Relaxed point defects in In2Ga4O9 (P-3c1)

Each is one defect in a periodic cell, named by the atoms that it adds and removes. Nearby atoms may have rearranged, and its site needn't be the most stable one. Unless it was free, the lattice is the bulk crystal's, which may come from another functional.

Zn in place of one Ga atom (Ga31In16O72Zn, charge -1), loosely relaxed in r2SCAN:
120
Lattice="10.3154 0 0 5.1577 8.9334 0 0 0 13.8391" pbc="T T T"
Ga 5.149 2.977 0.256
Ga 10.316 2.976 0.267
Ga 7.742 7.434 0.256
Ga 12.901 7.451 0.256
O 1.93 0.115 1.095
O 7.077 0.135 1.113
O 4.08 1.592 1.115
O 9.238 1.594 1.111
O 1.738 2.734 1.109
O 6.874 2.736 1.096
O 4.495 4.598 1.115
O 9.659 4.601 1.11
O 6.665 6.057 1.115
O 11.83 6.078 1.095
O 4.317 7.207 1.115
O 9.477 7.202 1.114
In 0.011 0.001 1.941
In 5.159 -0.001 1.938
In 7.733 4.456 1.941
In 12.889 4.474 1.941
Ga 2.589 1.472 2.623
Ga 7.72 1.487 2.623
Ga 5.159 5.954 2.628
Ga 10.325 5.969 2.623
O 0.874 1.346 3.42
O 8.467 3.036 3.419
O 11.293 4.548 3.42
O 8.651 0.001 3.456
O 5.964 1.436 3.457
O 3.411 3.023 3.455
O 6.067 4.474 3.466
O 3.423 5.908 3.466
O 8.572 5.907 3.455
O 5.986 7.482 3.466
O 11.158 7.516 3.457
O 8.669 8.911 3.457
Zn 10.316 2.977 4.169
Ga 5.154 2.989 4.31
Ga 7.729 7.433 4.31
Ga 12.908 7.441 4.31
In 10.323 0.049 4.976
In 7.778 4.435 4.975
In 12.849 4.444 4.975
In 10.316 8.932 4.983
O 4.318 1.725 5.808
O 6.653 2.868 5.807
O 4.479 4.334 5.8
O 6.902 6.175 5.799
O 12.055 6.203 5.807
O 9.242 7.34 5.808
O 14.411 7.353 5.8
O 7.084 8.79 5.807
O 12.232 8.797 5.808
O 9.441 1.696 5.864
O 11.864 2.858 5.865
O 9.646 4.374 5.863
Ga 5.159 5.954 6.637
Ga 2.588 1.486 6.672
Ga 7.733 1.481 6.672
Ga 10.314 5.96 6.671
Ga 10.317 2.975 7.126
Ga 5.159 2.98 7.181
Ga 7.734 7.44 7.181
Ga 12.9 7.44 7.181
O 3.236 0.125 8.05
O 5.818 4.601 8.04
O 3.658 6.059 8.04
O 6.001 7.2 8.04
O 11.167 7.201 8.05
O 8.375 0.115 8.072
O 1.08 1.602 8.071
O 6.232 1.6 8.05
O 3.45 2.724 8.072
O 8.588 2.728 8.07
O 10.967 4.597 8.07
O 8.81 6.088 8.071
In 10.312 0.004 8.843
In 2.578 4.456 8.843
In 7.746 4.467 8.843
In 10.317 8.932 8.854
Ga 2.574 1.486 9.538
Ga 7.741 1.493 9.538
Ga 10.32 5.947 9.537
Ga 5.159 5.953 9.523
O 6.815 0.004 10.384
O 4.326 1.428 10.384
O 9.488 1.429 10.391
O 1.755 3.03 10.391
O 6.906 3.033 10.38
O 4.238 4.466 10.376
O 9.393 4.466 10.391
O 6.908 5.898 10.376
O 12.072 5.901 10.38
O 4.332 7.495 10.376
O 9.494 7.495 10.384
O 6.816 8.926 10.38
Ga 5.155 2.974 11.215
Ga 10.317 2.976 11.222
Ga 7.741 7.439 11.215
Ga 12.897 7.446 11.214
In 2.583 4.47 11.9
In 7.733 4.466 11.901
In 5.161 8.926 11.9
In 10.317 8.932 11.902
O 6.004 1.731 12.705
O 11.16 1.726 12.713
O 3.653 2.863 12.712
O 8.813 2.87 12.714
O 5.808 4.335 12.711
O 10.977 4.332 12.713
O 8.59 6.195 12.712
O 13.749 6.201 12.71
O 6.236 7.325 12.71
O 11.395 7.333 12.705
O 8.394 8.797 12.706
O 13.551 8.804 12.712
Ga 2.575 1.482 13.575
Ga 7.736 1.494 13.575
Ga 5.16 5.954 13.58
Ga 10.325 5.952 13.575

Zn in place of one Ga atom (Ga31In16O72Zn, charge +1, atomic moments summing to 1.8 μB), loosely relaxed in r2SCAN:
120
Lattice="10.3154 0 0 5.1577 8.9334 0 0 0 13.8391" pbc="T T T"
Zn 10.315 2.979 0.249
Ga 5.163 2.987 0.264
Ga 7.727 7.445 0.265
Ga 12.899 7.436 0.262
O 1.923 0.138 1.119
O 7.085 0.131 1.132
O 4.086 1.607 1.134
O 9.212 1.568 1.11
O 1.771 2.729 1.111
O 6.895 2.735 1.119
O 4.503 4.601 1.123
O 9.643 4.64 1.112
O 6.658 6.068 1.124
O 11.815 6.064 1.118
O 4.31 7.201 1.123
O 9.464 7.202 1.131
In 2.586 4.479 1.949
In 5.163 8.922 1.95
In 5.158 0.002 1.959
In 7.722 4.469 1.951
Ga 2.579 1.482 2.641
Ga 7.728 1.494 2.645
Ga 5.157 5.957 2.628
Ga 10.321 5.962 2.64
O 8.66 0.005 3.463
O 5.979 1.436 3.464
O 11.139 1.439 3.451
O 3.402 3.033 3.462
O 8.569 3.036 3.452
O 6.076 4.466 3.464
O 11.237 4.464 3.451
O 8.567 5.9 3.463
O 13.722 5.905 3.463
O 5.988 7.499 3.463
O 11.147 7.506 3.463
O 8.661 8.928 3.462
Ga 5.152 2.981 4.31
Ga 10.315 2.98 4.307
Ga 7.734 7.441 4.31
Ga 12.899 7.449 4.31
In 0 0.001 4.991
In 5.157 0.001 5.002
In 7.735 4.466 4.993
In 12.892 4.469 4.991
O 4.307 1.734 5.797
O 9.467 1.735 5.795
O 6.658 2.866 5.796
O 11.816 2.867 5.795
O 4.499 4.336 5.8
O 9.661 4.335 5.795
O 6.889 6.199 5.8
O 12.045 6.202 5.796
O 9.238 7.332 5.797
O 14.397 7.335 5.8
O 7.082 8.802 5.796
O 12.24 8.803 5.798
Ga 2.576 1.49 6.654
Ga 7.737 1.492 6.655
Ga 5.157 5.957 6.655
Ga 10.315 5.955 6.655
Ga 5.155 2.979 7.183
Ga 10.314 2.979 7.181
Ga 7.736 7.444 7.183
Ga 12.894 7.447 7.183
O 3.23 0.132 8.044
O 8.391 0.135 8.04
O 1.075 1.602 8.045
O 6.234 1.604 8.044
O 3.424 2.734 8.041
O 8.585 2.735 8.045
O 5.81 4.599 8.043
O 10.969 4.599 8.045
O 3.654 6.069 8.045
O 8.813 6.067 8.041
O 6.005 7.201 8.045
O 11.163 7.2 8.044
In -0.001 -0.001 8.844
In 5.157 0.001 8.847
In 2.58 4.468 8.845
In 7.733 4.468 8.844
Ga 2.585 1.492 9.526
Ga 7.735 1.483 9.527
Ga 5.157 5.956 9.531
Ga 10.31 5.961 9.526
O 1.654 0.014 10.389
O 4.331 1.436 10.378
O 9.485 1.431 10.381
O 1.755 3.033 10.381
O 6.921 3.029 10.387
O 4.24 4.464 10.376
O 9.391 4.471 10.381
O 6.908 5.907 10.375
O 12.056 5.892 10.389
O 9.485 7.501 10.379
O 14.639 7.497 10.374
O 11.972 8.932 10.377
Ga 5.164 2.976 11.214
Ga 10.315 2.979 11.181
Ga 7.736 7.45 11.216
Ga 12.889 7.442 11.214
In 5.159 0.001 11.89
In 2.602 4.463 11.892
In 7.73 4.489 11.891
In 15.456 8.915 11.89
O 6.003 1.731 12.717
O 11.189 1.736 12.678
O 8.808 2.845 12.679
O 3.662 2.865 12.719
O 5.818 4.335 12.717
O 10.957 4.353 12.683
O 8.583 6.206 12.719
O 13.741 6.196 12.715
O 6.233 7.339 12.717
O 11.392 7.338 12.717
O 8.396 8.801 12.72
O 13.545 8.799 12.719
Ga 2.604 1.48 13.581
Ga 7.717 1.476 13.576
Ga 5.159 5.957 13.578
Ga 10.313 5.981 13.578

Zn in place of one Ga atom (Ga31In16O72Zn, atomic moments summing to 0.9 μB), relaxed in r2SCAN:
120
Lattice="10.3154 0 0 5.1577 8.9334 0 0 0 13.8391" pbc="T T T"
Ga 5.154 2.975 0.256
Ga 10.316 2.975 0.265
Ga 7.739 7.437 0.255
Ga 12.899 7.446 0.258
O 1.93 0.12 1.104
O 7.08 0.131 1.117
O 4.08 1.596 1.119
O 9.237 1.596 1.12
O 1.734 2.731 1.118
O 6.882 2.732 1.106
O 4.5 4.598 1.116
O 9.661 4.599 1.119
O 6.661 6.06 1.117
O 11.823 6.07 1.109
O 4.315 7.202 1.119
O 9.472 7.2 1.116
In 2.578 4.466 1.928
In 7.734 4.46 1.93
In 5.167 8.932 1.932
In 10.315 8.932 1.931
Ga 2.589 1.476 2.615
Ga 7.726 1.478 2.61
Ga 5.158 5.951 2.613
Ga 10.312 5.971 2.609
O 0.863 1.369 3.436
O 8.494 3.032 3.439
O 11.267 4.521 3.44
O 5.975 1.433 3.457
O 3.405 3.028 3.46
O 6.072 4.467 3.46
O 3.409 5.9 3.46
O 8.567 5.9 3.457
O 5.986 7.485 3.459
O 11.151 7.507 3.456
O 8.667 8.918 3.457
O 13.814 8.932 3.459
Zn 10.314 2.975 4.249
Ga 5.154 2.98 4.304
Ga 7.735 7.437 4.304
Ga 12.899 7.444 4.305
In 0.008 0.016 4.97
In 7.755 4.455 4.978
In 12.879 4.458 4.979
In 10.314 8.932 4.979
O 4.313 1.729 5.802
O 9.457 1.711 5.842
O 6.655 2.87 5.8
O 4.492 4.334 5.798
O 6.896 6.188 5.797
O 12.053 6.201 5.8
O 9.242 7.337 5.803
O 14.405 7.344 5.795
O 7.082 8.793 5.801
O 12.236 8.801 5.801
O 11.847 2.867 5.851
O 9.645 4.361 5.856
Ga 5.16 5.956 6.648
Ga 2.589 1.474 6.671
Ga 7.718 1.488 6.669
Ga 10.322 5.97 6.671
Ga 5.156 2.982 7.183
Ga 10.317 2.983 7.173
Ga 7.735 7.439 7.182
Ga 12.902 7.443 7.182
O 3.235 0.126 8.047
O 8.39 0.128 8.049
O 6.231 1.602 8.046
O 5.817 4.601 8.039
O 3.659 6.064 8.04
O 6.003 7.201 8.04
O 11.17 7.204 8.046
O 1.077 1.599 8.054
O 3.434 2.731 8.053
O 8.584 2.732 8.054
O 10.976 4.602 8.058
O 8.814 6.076 8.057
In 0.002 -0.001 8.856
In 2.583 4.464 8.856
In 7.74 4.468 8.853
In 10.317 8.932 8.856
Ga 2.576 1.486 9.543
Ga 7.741 1.493 9.543
Ga 5.16 5.954 9.532
Ga 10.322 5.951 9.544
O 6.818 0.001 10.377
O 4.329 1.432 10.378
O 9.49 1.432 10.383
O 1.754 3.03 10.384
O 6.908 3.033 10.38
O 4.239 4.465 10.377
O 9.395 4.465 10.383
O 6.91 5.9 10.377
O 12.071 5.901 10.382
O 4.331 7.497 10.376
O 9.492 7.495 10.38
O 6.817 8.929 10.38
Ga 5.158 2.975 11.217
Ga 10.318 2.976 11.223
Ga 7.741 7.441 11.217
Ga 12.898 7.444 11.218
In 2.582 4.466 11.903
In 7.736 4.464 11.902
In 5.161 8.929 11.903
In 10.318 8.931 11.9
O 6.005 1.728 12.709
O 11.162 1.728 12.715
O 3.655 2.863 12.714
O 8.815 2.867 12.715
O 5.812 4.332 12.713
O 10.975 4.331 12.716
O 8.588 6.194 12.713
O 13.745 6.199 12.713
O 6.237 7.328 12.711
O 11.395 7.333 12.71
O 8.396 8.798 12.709
O 13.552 8.801 12.714
Ga 2.578 1.483 13.572
Ga 7.737 1.49 13.571
Ga 5.16 5.953 13.572
Ga 10.321 5.952 13.571

Zn in place of one Ga atom (Ga31In16O72Zn, charge +3), loosely relaxed in r2SCAN:
120
Lattice="10.3154 0 0 5.1577 8.9334 0 0 0 13.8391" pbc="T T T"
Ga 10.327 2.975 0.141
Ga 12.902 7.46 0.248
Ga 5.171 2.986 0.266
Ga 7.742 7.454 0.284
O 4.1 1.587 1.112
O 6.897 2.728 1.117
O 4.548 4.604 1.13
O 6.654 6.103 1.146
O 11.809 6.107 1.089
O 4.292 7.178 1.127
O 9.48 7.2 1.143
O 1.935 0.169 1.176
O 7.155 0.156 1.187
O 9.35 1.656 1.235
O 1.704 2.771 1.171
O 9.657 4.522 1.175
In 2.624 4.535 1.862
In 7.685 4.486 1.944
In 5.15 8.868 1.892
In 10.363 8.931 1.926
Ga 2.772 1.497 2.569
Ga 5.181 5.945 2.647
Ga 10.342 6.053 2.618
Ga 7.677 1.487 2.655
Zn 10.261 3.111 2.841
O 3.445 3.064 3.44
O 11.34 4.616 3.36
O 0.984 1.438 3.492
O 5.945 1.441 3.482
O 8.444 3.012 3.451
O 6.089 4.491 3.505
O 8.613 5.875 3.487
O 13.752 5.969 3.464
O 6.012 7.511 3.457
O 11.189 7.559 3.476
O 8.693 8.905 3.459
O 8.747 0.077 3.572
Ga 5.169 3.012 4.331
Ga 7.771 7.396 4.31
Ga 12.909 7.481 4.332
O 10.894 2.206 4.884
In 12.854 4.538 4.881
In 7.862 4.39 5.019
In 5.197 8.8 5.005
In 10.291 8.929 4.992
O 1.671 2.671 5.57
O 6.63 2.853 5.828
O 4.404 4.305 5.825
O 6.891 6.121 5.818
O 12.03 6.203 5.824
O 9.232 7.316 5.835
O 14.373 7.33 5.845
O 7.094 8.736 5.774
O 12.228 8.828 5.82
O 4.273 1.684 5.872
O 9.691 4.268 5.999
Ga 5.145 5.906 6.68
Ga 10.302 5.96 6.702
Ga 2.584 1.336 6.761
Ga 7.425 1.447 6.844
Ga 5.019 2.975 7.209
Ga 7.708 7.354 7.205
Ga 12.866 7.421 7.228
Ga 10.168 3.134 7.424
O 11.08 1.541 7.628
O 8.447 2.698 7.994
O 5.973 7.183 8.05
O 3.125 0.085 8.128
O 8.318 0.147 8.061
O 6.069 1.611 8.137
O 3.269 2.668 8.081
O 5.729 4.562 8.068
O 10.996 4.62 8.144
O 8.794 6.037 8.104
O 3.634 6.068 8.071
O 11.134 7.193 8.067
In 10.291 0.006 8.836
In 2.596 4.471 8.907
In 7.647 4.469 8.881
In 10.251 8.874 8.898
Ga 10.285 5.942 9.596
Ga 5.122 5.974 9.57
Ga 2.643 1.474 9.7
Ga 7.695 1.455 9.651
O 9.482 1.436 10.349
O 1.622 0.016 10.384
O 4.354 1.429 10.444
O 6.905 3.029 10.409
O 12.032 2.993 10.36
O 9.353 4.434 10.372
O 4.217 4.457 10.407
O 6.871 5.899 10.409
O 12.043 5.887 10.419
O 9.457 7.49 10.425
O 14.618 7.524 10.386
O 11.938 8.909 10.412
Ga 10.296 2.97 11.191
Ga 7.702 7.436 11.25
Ga 12.873 7.432 11.238
Ga 5.167 2.994 11.266
In 7.744 4.469 11.935
In 12.885 4.474 11.934
In 15.452 8.93 11.91
In 10.303 8.932 11.956
O 5.995 1.735 12.74
O 11.172 1.729 12.706
O 8.811 2.837 12.714
O 3.634 2.878 12.746
O 5.815 4.334 12.725
O 10.946 4.345 12.699
O 13.745 6.21 12.718
O 6.234 7.35 12.736
O 11.397 7.351 12.729
O 8.37 8.8 12.742
O 8.585 6.192 12.756
O 13.551 8.835 12.756
Ga 2.571 1.493 13.575
Ga 7.721 1.507 13.601
Ga 5.163 5.96 13.572
Ga 10.323 5.969 13.582

Zn in place of one Ga atom (Ga31In16O72Zn, charge +2, atomic moments summing to 0.9 μB), loosely relaxed in r2SCAN:
120
Lattice="10.3154 0 0 5.1577 8.9334 0 0 0 13.8391" pbc="T T T"
Ga 12.901 7.436 0.242
Ga 7.753 7.453 0.22
Ga 5.177 2.971 0.277
Ga 10.324 2.971 0.279
O 1.951 0.129 1.084
O 7.065 0.119 1.1
O 4.099 1.592 1.121
O 1.745 2.737 1.131
O 4.547 4.593 1.144
O 6.65 6.115 1.099
O 11.825 6.061 1.087
O 4.307 7.182 1.102
O 9.463 7.167 1.125
O 9.23 1.617 1.218
O 6.926 2.721 1.201
O 9.653 4.551 1.189
In 2.613 4.479 1.923
In 7.694 4.535 1.852
In 5.19 8.893 1.876
In 10.302 8.905 1.921
Ga 7.703 1.32 2.595
Ga 2.628 1.464 2.587
Ga 5.169 5.936 2.623
Ga 10.33 5.968 2.596
O 0.894 1.331 3.405
O 11.349 4.599 3.422
O 6.019 7.461 3.434
O 13.823 8.805 3.395
O 8.663 8.885 3.445
O 5.988 1.415 3.464
O 3.414 3.014 3.473
O 6.166 4.424 3.461
O 8.58 5.795 3.469
O 3.456 5.879 3.477
O 11.139 7.503 3.451
O 8.661 2.491 4.099
Zn 10.582 3.026 4.118
Ga 5.165 2.971 4.306
Ga 7.743 7.401 4.297
Ga 12.88 7.397 4.302
In 5.161 8.905 4.883
In 5.127 0.001 4.965
In 2.585 4.463 4.999
In 7.749 4.473 5.059
O 9.059 1.75 5.361
O 4.284 1.734 5.809
O 11.768 2.845 5.823
O 6.59 2.9 5.814
O 4.489 4.357 5.804
O 6.876 6.208 5.802
O 12.057 6.207 5.8
O 9.207 7.341 5.79
O 14.395 7.382 5.806
O 7.034 8.81 5.794
O 12.185 8.795 5.808
O 9.676 4.386 5.861
Ga 2.558 1.474 6.664
Ga 7.576 1.49 6.689
Ga 5.14 5.982 6.664
Ga 10.326 6.025 6.676
Ga 5.106 3.013 7.199
Ga 10.364 3.11 7.227
Ga 7.712 7.457 7.189
Ga 12.89 7.465 7.186
O 8.603 2.75 7.906
O 3.206 0.15 8.045
O 8.389 0.184 8.003
O 1.01 1.621 7.992
O 3.652 6.095 8.043
O 8.805 6.083 8.048
O 5.996 7.215 8.049
O 11.158 7.241 8.047
O 6.201 1.64 8.08
O 3.386 2.749 8.053
O 5.806 4.615 8.051
O 11.004 4.671 8.074
In 7.737 4.457 8.848
In 5.133 0.017 8.868
In 10.306 0.014 8.854
In 2.604 4.501 8.894
Ga 5.174 5.976 9.545
Ga 2.585 1.512 9.557
Ga 7.728 1.48 9.562
Ga 10.321 5.971 9.561
O 1.652 0.023 10.367
O 6.816 0 10.379
O 4.339 1.454 10.391
O 9.48 1.457 10.365
O 6.925 3.037 10.375
O 12.063 3.041 10.385
O 4.251 4.486 10.394
O 9.396 4.461 10.365
O 6.923 5.908 10.373
O 12.066 5.909 10.396
O 9.485 7.512 10.378
O 14.643 7.519 10.369
Ga 5.169 2.997 11.232
Ga 10.318 2.984 11.231
Ga 12.901 7.448 11.22
Ga 7.735 7.459 11.202
In 0.004 0.006 11.89
In 5.174 0.017 11.906
In 7.753 4.471 11.892
In 12.891 4.468 11.918
O 6.024 1.747 12.741
O 11.156 1.733 12.73
O 3.669 2.88 12.728
O 8.818 2.871 12.748
O 5.842 4.332 12.738
O 10.965 4.332 12.732
O 8.602 6.194 12.716
O 13.754 6.201 12.701
O 6.246 7.339 12.69
O 11.4 7.346 12.707
O 8.405 8.811 12.699
O 13.568 8.814 12.728
Ga 2.588 1.5 13.561
Ga 7.755 1.493 13.584
Ga 5.166 5.963 13.554
Ga 10.332 5.96 13.563
